Relaxed crystal structures

Eu2OsH5 (I4mm), relaxed in r2SCAN:
{"group": "I4mm", "cell": {"a": 5.22, "c": 7.485}, "sites": [["Eu", "4b", 0, 0.5, 0], ["Os", "2a", 0, 0, 0.2471], ["H", "2a", 0, 0, 0.4756], ["H", "8c", 0.2338, 0.2338, 0.2436]]}

Eu4H9 (I4/mmm), relaxed in HSE06:
{"group": "I4/mmm", "cell": {"a": 5.627, "c": 11.188}, "sites": [["Eu", "4c", 0, 0.5, 0], ["Eu", "4e", 0, 0, 0.2311], ["H", "2a", 0, 0, 0], ["H", "16m", 0.2346, 0.2346, 0.3659]]}

NaEuOsH6 (F-43m), relaxed in r2SCAN:
{"group": "F-43m", "cell": {"a": 7.228}, "sites": [["Na", "4a", 0, 0, 0], ["Eu", "4b", 0.5, 0.5, 0.5], ["Os", "4c", 0.25, 0.25, 0.25], ["H", "24g", 0.0132, 0.25, 0.25]]}

NaNdOsH6 (F-43m), no spin, relaxed in r2SCAN:
{"group": "F-43m", "cell": {"a": 7.21}, "sites": [["Na", "4a", 0, 0, 0], ["Nd", "4b", 0.5, 0.5, 0.5], ["Os", "4c", 0.25, 0.25, 0.25], ["H", "24g", 0.0125, 0.25, 0.25]]}

Eu2CuH6 (I4/mmm), relaxed in r2SCAN:
{"group": "I4/mmm", "cell": {"a": 3.714, "c": 13.246}, "sites": [["Eu", "4e", 0, 0, 0.3566], ["Cu", "2a", 0, 0, 0], ["H", "4c", 0, 0.5, 0], ["H", "4d", 0, 0.5, 0.25], ["H", "4e", 0, 0, 0.1235]]}

Eu2CuH6 (Fm-3m), relaxed in r2SCAN:
{"group": "Fm-3m", "cell": {"a": 7.235}, "sites": [["Eu", "8c", 0.25, 0.25, 0.25], ["Cu", "4a", 0, 0, 0], ["H", "24e", 0.2391, 0, 0]]}

Eu2IrH4 (I4/mmm), relaxed in r2SCAN:
{"group": "I4/mmm", "cell": {"a": 5.173, "c": 7.602}, "sites": [["Eu", "4d", 0, 0.5, 0.25], ["Ir", "2a", 0, 0, 0], ["H", "8h", 0.2305, 0.2305, 0]]}

EuCuH3 (Pm-3m), relaxed in r2SCAN:
{"group": "Pm-3m", "cell": {"a": 3.679}, "sites": [["Eu", "1a", 0, 0, 0], ["Cu", "1b", 0.5, 0.5, 0.5], ["H", "3c", 0, 0.5, 0.5]]}
